Relaxed structures from a DFT study of the fcc Rh(111) / 4 atomic planes of rock-salt TaC(001) / fcc Rh(111) junction

They can include metastable forms and reference structures, such as a clean host or a free molecule. Learned potentials proposed many of the starting structures, and made any amorphous part.

The stack (C12Rh50Ta12), relaxed in r2SCAN under constraints:
74
Lattice="4.5905 0 0 -2.2952 6.71 0 0 0 42" pbc="T T F"
Rh 3.093 0 6.5
Rh 0.797 1.342 6.5
Rh 3.093 2.684 6.5
Rh 0.797 4.026 6.5
Rh -1.498 5.368 6.5
Rh 1.556 0 8.703
Rh 3.851 1.342 8.703
Rh 1.556 2.684 8.703
Rh -0.739 4.026 8.703
Rh 1.556 5.368 8.703
Rh 0.023 0.008 10.862
Rh 2.315 1.354 10.887
Rh 0.02 2.684 10.918
Rh 2.315 4.015 10.887
Rh 0.023 5.361 10.862
Rh 3.085 0.016 13.015
Rh -1.506 5.356 13.014
Rh 0.769 1.363 13.123
Rh 0.769 4.008 13.124
Rh 3.074 2.686 13.199
Rh 1.55 5.382 15.142
Rh -0.745 6.701 15.14
Rh 3.819 1.245 15.52
Rh -0.772 4.128 15.516
Rh 1.5 2.686 15.605
C 3.404 0.475 17.533
C -1.19 4.905 17.538
Ta 1.081 0.476 17.619
C 1.136 2.69 17.642
Ta 1.082 4.899 17.619
Ta 3.389 2.691 17.687
C 1.12 0.448 19.791
Ta 3.421 0.434 19.813
Ta 1.126 2.694 19.841
C 3.415 2.687 19.833
Ta -1.17 4.937 19.825
C 1.119 4.93 19.8
Ta 1.12 0.447 22.002
C 3.421 0.454 22.01
Ta 3.415 2.707 22.03
C -1.169 4.921 22.043
Ta 1.121 4.914 22.018
C 1.125 2.693 22.051
Ta 3.446 0.45 24.156
C 1.108 0.451 24.201
Ta 1.164 2.665 24.223
Ta -1.133 4.952 24.223
C 3.431 2.666 24.309
C 1.14 4.946 24.304
Rh 0.745 0.456 26.237
Rh 3.017 1.897 26.323
Rh 0.722 5.723 26.327
Rh 0.695 3.151 26.702
Rh 2.991 4.47 26.701
Rh 3.762 0.456 28.643
Rh 1.477 1.779 28.719
Rh -0.819 5.843 28.719
Rh -0.839 3.125 28.828
Rh 1.456 4.496 28.829
Rh 2.226 0.457 30.923
Rh -0.069 1.787 30.955
Rh 2.223 3.134 30.98
Rh -0.073 4.49 30.98
Rh 2.226 5.837 30.954
Rh 0.69 0.457 33.138
Rh 2.985 1.799 33.138
Rh 0.69 3.141 33.138
Rh 2.985 4.483 33.138
Rh 0.69 5.825 33.138
Rh 3.744 0.457 35.342
Rh 1.449 1.799 35.342
Rh -0.847 3.141 35.342
Rh 1.449 4.483 35.342
Rh -0.847 5.825 35.342

The stack (C12Rh50Ta12), relaxed in r2SCAN under constraints:
74
Lattice="4.5905 0 0 -2.2952 6.71 0 0 0 42" pbc="T T F"
Rh 3.093 0 6.5
Rh 0.797 1.342 6.5
Rh 3.093 2.684 6.5
Rh 0.797 4.026 6.5
Rh -1.498 5.368 6.5
Rh 1.556 0 8.703
Rh 3.851 1.342 8.703
Rh 1.556 2.684 8.703
Rh -0.739 4.026 8.703
Rh 1.556 5.368 8.703
Rh 2.318 1.349 10.862
Rh 0.02 2.696 10.888
Rh 2.315 4.026 10.918
Rh 0.02 5.356 10.887
Rh -2.272 6.703 10.862
Rh 0.789 1.358 13.014
Rh 0.789 6.697 13.014
Rh 3.063 2.706 13.123
Rh -1.527 5.349 13.124
Rh 0.778 4.027 13.201
Rh 1.548 0.013 15.139
Rh 3.843 1.335 15.139
Rh 1.525 2.583 15.521
Rh 1.525 5.474 15.518
Rh -0.794 4.029 15.608
C 1.121 1.813 17.544
C 1.12 6.248 17.542
Ta 3.391 1.811 17.627
C -1.145 4.03 17.639
Ta -1.199 6.25 17.627
Ta 1.108 4.031 17.685
Ta 1.137 1.774 19.83
C 3.423 1.793 19.805
Ta -1.162 4.03 19.831
C 1.126 4.031 19.828
C -1.167 6.268 19.805
Ta 1.138 6.286 19.83
C 1.127 1.792 22.048
Ta 3.431 1.776 22.02
C -1.167 4.031 22.025
Ta 1.132 4.03 22.025
Ta -1.159 6.285 22.02
C 1.128 6.269 22.048
Ta 1.091 1.806 24.231
Ta -1.185 4.031 24.167
C 1.155 4.031 24.215
Ta 1.092 6.255 24.23
C 3.415 1.81 24.304
C -1.174 6.251 24.303
Rh 1.505 4.032 26.239
Rh -0.784 2.594 26.334
Rh -0.785 5.47 26.334
Rh 3.837 0.015 26.719
Rh 1.542 1.339 26.719
Rh 0.016 4.032 28.643
Rh 2.328 2.714 28.744
Rh 2.328 5.351 28.745
Rh 0.033 1.371 28.835
Rh 0.033 6.694 28.835
Rh 3.092 4.034 30.943
Rh 0.803 0 30.987
Rh 3.098 1.357 30.986
Rh 0.799 2.708 30.973
Rh 0.799 5.36 30.973
Rh 3.848 0.008 33.151
Rh 1.553 1.35 33.151
Rh -0.743 2.692 33.151
Rh 1.553 4.034 33.151
Rh -0.743 5.376 33.151
Rh 2.311 0.008 35.355
Rh 0.016 1.35 35.355
Rh 2.311 2.692 35.355
Rh 0.016 4.034 35.355
Rh 2.311 5.376 35.355

The stack (C12Rh50Ta12), relaxed in r2SCAN under constraints:
74
Lattice="4.5905 0 0 -2.2952 6.71 0 0 0 42" pbc="T T F"
Rh 3.093 0 6.5
Rh 0.797 1.342 6.5
Rh 3.093 2.684 6.5
Rh 0.797 4.026 6.5
Rh -1.498 5.368 6.5
Rh 1.556 0 8.703
Rh 3.851 1.342 8.703
Rh 1.556 2.684 8.703
Rh -0.739 4.026 8.703
Rh 1.556 5.368 8.703
Rh 0.015 0.016 10.881
Rh 2.313 1.342 10.91
Rh 0.015 2.668 10.88
Rh 2.308 4.018 10.867
Rh 0.012 5.376 10.867
Rh 0.782 4.004 13.017
Rh -1.512 5.392 13.019
Rh 3.078 0.024 13.107
Rh 3.078 2.661 13.107
Rh 0.8 1.343 13.211
Rh -0.726 4.036 15.133
Rh 1.569 5.359 15.133
Rh 1.599 2.78 15.515
Rh -0.695 6.617 15.522
Rh 3.902 1.343 15.611
C 1.993 3.57 17.543
C -0.305 5.843 17.539
C -0.337 1.352 17.639
Ta -0.276 3.569 17.62
Ta 2.02 5.842 17.615
Ta 2.002 1.353 17.689
C 1.979 1.348 19.835
Ta -0.321 1.356 19.835
C -0.315 3.593 19.8
Ta 1.976 3.597 19.826
Ta -0.321 5.808 19.814
C 1.979 5.82 19.792
Ta 1.981 1.369 22.031
Ta -0.316 3.578 22.02
C 1.972 3.583 22.047
C -0.323 5.828 22.01
Ta 1.978 5.818 22.01
C -0.32 1.356 22.054
Ta -0.356 1.333 24.237
Ta 1.941 3.607 24.234
Ta -0.347 5.823 24.155
C 1.985 5.824 24.196
C 1.96 1.333 24.305
C -0.338 3.605 24.298
Rh 2.318 5.828 26.218
Rh 2.336 0.57 26.309
Rh 0.041 4.373 26.31
Rh 0.056 1.807 26.736
Rh 2.351 3.137 26.734
Rh -0.722 5.826 28.624
Rh 3.856 0.43 28.737
Rh 1.561 4.513 28.736
Rh 1.593 1.775 28.859
Rh -0.703 3.167 28.859
Rh 2.337 0.449 30.975
Rh 0.038 1.797 31.007
Rh 2.333 3.149 31.007
Rh 0.041 4.497 30.975
Rh 2.339 5.828 30.955
Rh 0.8 0.46 33.157
Rh 3.095 1.802 33.157
Rh 0.8 3.144 33.157
Rh -1.496 4.486 33.157
Rh 0.8 5.828 33.157
Rh 3.853 0.46 35.361
Rh 1.558 1.802 35.361
Rh -0.737 3.144 35.361
Rh 1.558 4.486 35.361
Rh -0.737 5.828 35.361

The stack (C12Rh49Ta12), relaxed in r2SCAN under constraints:
73
Lattice="4.5905 0 0 -2.2952 6.71 0 0 0 42" pbc="T T F"
Rh 3.093 0 6.5
Rh 0.797 1.342 6.5
Rh 3.093 2.684 6.5
Rh 0.797 4.026 6.5
Rh -1.498 5.368 6.5
Rh 1.556 0 8.703
Rh 3.851 1.342 8.703
Rh 1.556 2.684 8.703
Rh -0.739 4.026 8.703
Rh 1.556 5.368 8.703
Rh 0.02 0 10.872
Rh 2.315 1.348 10.874
Rh 0.02 2.685 10.894
Rh 2.316 4.025 10.895
Rh 0.02 5.362 10.873
Rh 3.032 0.001 13.029
Rh 0.788 1.345 13.086
Rh 3.068 2.685 13.126
Rh 0.773 4.026 13.127
Rh -1.508 5.368 13.086
Rh 3.854 1.22 15.197
Rh 1.561 5.494 15.198
Rh 1.512 2.576 15.417
Rh -0.782 4.136 15.416
C 3.417 0.001 17.152
Ta 1.145 0.001 17.328
C 1.166 2.247 17.408
C -1.129 4.465 17.407
Ta 3.412 2.265 17.465
Ta 1.116 4.448 17.465
C 1.142 0.001 19.494
Ta 3.452 0 19.552
Ta 1.152 2.221 19.593
C 3.443 2.237 19.602
Ta -1.144 4.49 19.593
C 1.148 4.473 19.602
Ta 1.154 0.001 21.745
C 3.438 0 21.757
C 1.14 2.241 21.808
Ta 3.44 2.248 21.788
C -1.155 4.469 21.808
Ta 1.145 4.461 21.787
C 1.16 0.001 23.938
Ta 3.415 0.001 23.907
Ta 1.104 2.208 23.988
Ta -1.191 4.504 23.988
C 3.428 2.217 24.062
C 1.134 4.495 24.062
Rh 1.514 0.002 25.982
Rh 3.832 1.444 26.073
Rh 1.537 5.269 26.073
Rh 1.562 2.699 26.459
Rh -0.734 4.015 26.459
Rh 3.085 0.001 28.392
Rh 0.78 1.323 28.473
Rh -1.515 5.388 28.474
Rh 3.096 2.669 28.583
Rh 0.801 4.042 28.584
Rh 0.031 -0.001 30.678
Rh 2.326 1.33 30.709
Rh 0.035 2.676 30.735
Rh 2.33 4.033 30.735
Rh 0.031 5.38 30.71
Rh 1.568 0 32.892
Rh 3.864 1.342 32.892
Rh 1.568 2.684 32.892
Rh -0.727 4.026 32.892
Rh 1.568 5.368 32.892
Rh 3.105 0 35.096
Rh 0.81 1.342 35.096
Rh 3.105 2.684 35.096
Rh 0.81 4.026 35.096
Rh -1.486 5.368 35.096

One of the parted halves (C12Rh25Ta12), relaxed in r2SCAN with the first 10 atoms held:
49
Lattice="4.5905 0 0 -2.2952 6.71 0 0 0 42" pbc="T T F"
Rh 3.093 0 6.5
Rh 0.797 1.342 6.5
Rh 3.093 2.684 6.5
Rh 0.797 4.026 6.5
Rh -1.498 5.368 6.5
Rh 1.556 0 8.703
Rh 3.851 1.342 8.703
Rh 1.556 2.684 8.703
Rh -0.739 4.026 8.703
Rh 1.556 5.368 8.703
Rh 0.022 0.007 10.859
Rh 2.313 1.354 10.887
Rh 0.017 2.683 10.916
Rh 2.314 4.012 10.886
Rh 0.022 5.359 10.86
Rh 3.086 0.015 13.009
Rh -1.505 5.353 13.009
Rh 0.77 1.364 13.121
Rh 0.77 4.004 13.122
Rh 3.078 2.684 13.216
Rh 1.551 5.38 15.131
Rh -0.745 6.699 15.132
Rh 3.826 1.236 15.529
Rh -0.765 4.132 15.529
Rh 1.51 2.684 15.623
Ta 1.134 0.476 17.597
C 3.461 0.467 17.572
C -1.131 4.902 17.572
Ta 1.135 4.892 17.595
C 1.183 2.684 17.672
Ta 3.441 2.684 17.685
C 1.171 0.443 19.785
C 3.468 2.682 19.824
C 1.171 4.924 19.785
Ta 3.473 0.436 19.861
Ta 1.178 2.684 19.877
Ta -1.117 4.929 19.861
Ta 1.178 0.436 22.013
Ta 3.469 2.687 22.024
Ta 1.177 4.925 22.013
C 3.469 0.449 22.057
C 1.172 2.68 22.069
C -1.121 4.919 22.056
Ta 3.473 0.447 24.122
Ta 1.177 2.681 24.129
Ta -1.117 4.92 24.123
C 1.18 0.446 24.308
C 3.476 2.682 24.311
C 1.18 4.92 24.309

One of the parted halves (Rh25), relaxed in r2SCAN with the first 10 atoms held:
25
Lattice="4.5905 0 0 -2.2952 6.71 0 0 0 42" pbc="T T F"
Rh 0.69 0.457 33.138
Rh 2.985 1.799 33.138
Rh 0.69 3.141 33.138
Rh 2.985 4.483 33.138
Rh 0.69 5.825 33.138
Rh 3.744 0.457 35.342
Rh 1.449 1.799 35.342
Rh -0.847 3.141 35.342
Rh 1.449 4.483 35.342
Rh -0.847 5.825 35.342
Rh 0.714 0.457 26.583
Rh 3.008 1.797 26.583
Rh 0.714 3.14 26.583
Rh 3.008 4.482 26.582
Rh 0.714 5.824 26.582
Rh 3.765 0.455 28.744
Rh 1.47 1.797 28.746
Rh -0.825 3.14 28.745
Rh 1.47 4.482 28.746
Rh -0.824 5.824 28.745
Rh 2.229 0.457 30.943
Rh -0.067 1.798 30.944
Rh 2.228 3.14 30.945
Rh -0.067 4.483 30.943
Rh 2.228 5.824 30.944
